Relaxed structures: I41/amd Sn(100) on P21/c MoO2(100)

3 cells of Sn(100) on 2 of MoO2(100), with [010] along [001]; the film is strained by +1.8% and −3.4% in the plane and +1.4% along its normal. The learned potential PET-MAD placed the film on the substrate, for up to three pairs of terminations. DFT then relaxed up to 6 Å on each side of the interface, with the rest of the substrate held and the rest of the film rigid, and the same atoms of each slab alone.

The interface (Mo24O48Sn24), relaxed in r2SCAN+rVV10:
96
Lattice="0 5.6361 0 -9.7303 0 0 0 0 38.4" pbc="T T F"
O -8.62 2.232 7.058
O -3.755 2.232 7.058
O -8.404 5.053 7.059
O -3.539 5.053 7.059
Mo -9.567 0.651 7.803
Mo -4.702 0.651 7.803
Mo -7.455 3.469 7.802
Mo -2.59 3.469 7.802
O -6.206 1.947 8.269
O -1.341 1.947 8.269
O -5.956 4.765 8.266
O -1.091 4.765 8.266
O -8.655 1.069 9.418
O -3.79 1.069 9.418
O -8.372 3.888 9.415
O -3.507 3.888 9.415
Mo -7.222 2.322 9.978
Mo -2.357 2.322 9.978
Mo -4.939 5.139 9.974
Mo -0.074 5.139 9.974
O -6.324 0.657 10.734
O -1.459 0.657 10.734
O -5.836 3.472 10.733
O -0.971 3.472 10.733
O -8.256 2.28 11.765
O -3.39 2.28 11.765
O -8.771 5.097 11.766
O -3.906 5.097 11.766
Mo -7.336 0.596 12.559
Mo -2.471 0.596 12.559
Mo -9.692 3.414 12.559
Mo -4.827 3.414 12.559
O -5.931 1.85 13.124
O -1.065 1.85 13.124
O -6.232 4.668 13.124
O -1.367 4.668 13.124
O -8.363 1.037 14.196
O -3.498 1.037 14.196
O -8.665 3.855 14.196
O -3.8 3.855 14.196
Mo -4.903 2.291 14.761
Mo -0.038 2.291 14.761
Mo -7.26 5.109 14.761
Mo -2.395 5.109 14.761
O -5.821 0.601 15.517
O -0.945 0.596 15.533
O -6.351 3.415 15.533
O -1.476 3.419 15.518
O -8.783 2.253 16.587
O -3.917 2.26 16.576
O -8.246 5.07 16.586
O -3.38 5.077 16.575
Mo -4.832 0.582 17.318
Mo -2.464 3.399 17.319
Mo -9.671 0.557 17.352
Mo -7.357 3.375 17.351
O -6.267 1.788 17.88
O -1.38 1.797 17.87
O -5.918 4.615 17.869
O -1.03 4.606 17.881
O -8.679 1.008 19.036
O -3.827 1.023 18.985
O -8.348 3.826 19.035
O -3.469 3.842 18.985
Mo -2.372 2.241 19.461
Mo -7.204 2.268 19.541
Mo -4.926 5.059 19.459
Mo -0.092 5.086 19.542
O -1.493 0.583 20.157
O -5.805 3.402 20.154
O -6.231 0.599 20.285
O -1.065 3.417 20.286
Sn -2.688 0.187 22.288
Sn -4.588 3.007 22.282
Sn -9.12 0.102 22.43
Sn -7.895 2.92 22.431
Sn -6.016 0.239 22.476
Sn -1.262 3.05 22.477
Sn -9.503 0.149 25.305
Sn -3.001 0.205 25.317
Sn -7.514 2.967 25.306
Sn -4.285 3.023 25.309
Sn -6.217 0.153 25.488
Sn -1.07 2.972 25.488
Sn -9.135 0.15 28.36
Sn -5.892 0.15 28.36
Sn -2.648 0.15 28.36
Sn -7.883 2.971 28.36
Sn -4.639 2.971 28.36
Sn -1.396 2.971 28.36
Sn -9.442 0.156 31.331
Sn -6.198 0.156 31.331
Sn -2.955 0.156 31.331
Sn -7.575 2.973 31.33
Sn -4.331 2.973 31.33
Sn -1.088 2.973 31.33

The strained slab of I41/amd Sn(100) alone (Sn24), relaxed in r2SCAN+rVV10:
24
Lattice="0 5.6361 0 -9.7303 0 0 0 0 22.4" pbc="T T F"
Sn -9.25 0.079 6.813
Sn -6.006 0.079 6.813
Sn -2.763 0.079 6.813
Sn -7.757 2.897 6.814
Sn -4.514 2.897 6.814
Sn -1.27 2.897 6.814
Sn -9.364 0.078 9.706
Sn -6.12 0.078 9.706
Sn -2.877 0.078 9.706
Sn -7.648 2.896 9.706
Sn -4.405 2.896 9.706
Sn -1.161 2.896 9.706
Sn -9.132 0.076 12.678
Sn -5.889 0.076 12.678
Sn -2.645 0.076 12.678
Sn -7.88 2.897 12.678
Sn -4.636 2.897 12.678
Sn -1.393 2.897 12.678
Sn -9.439 0.082 15.649
Sn -6.195 0.082 15.649
Sn -2.952 0.082 15.649
Sn -7.572 2.899 15.648
Sn -4.328 2.899 15.648
Sn -1.085 2.899 15.648
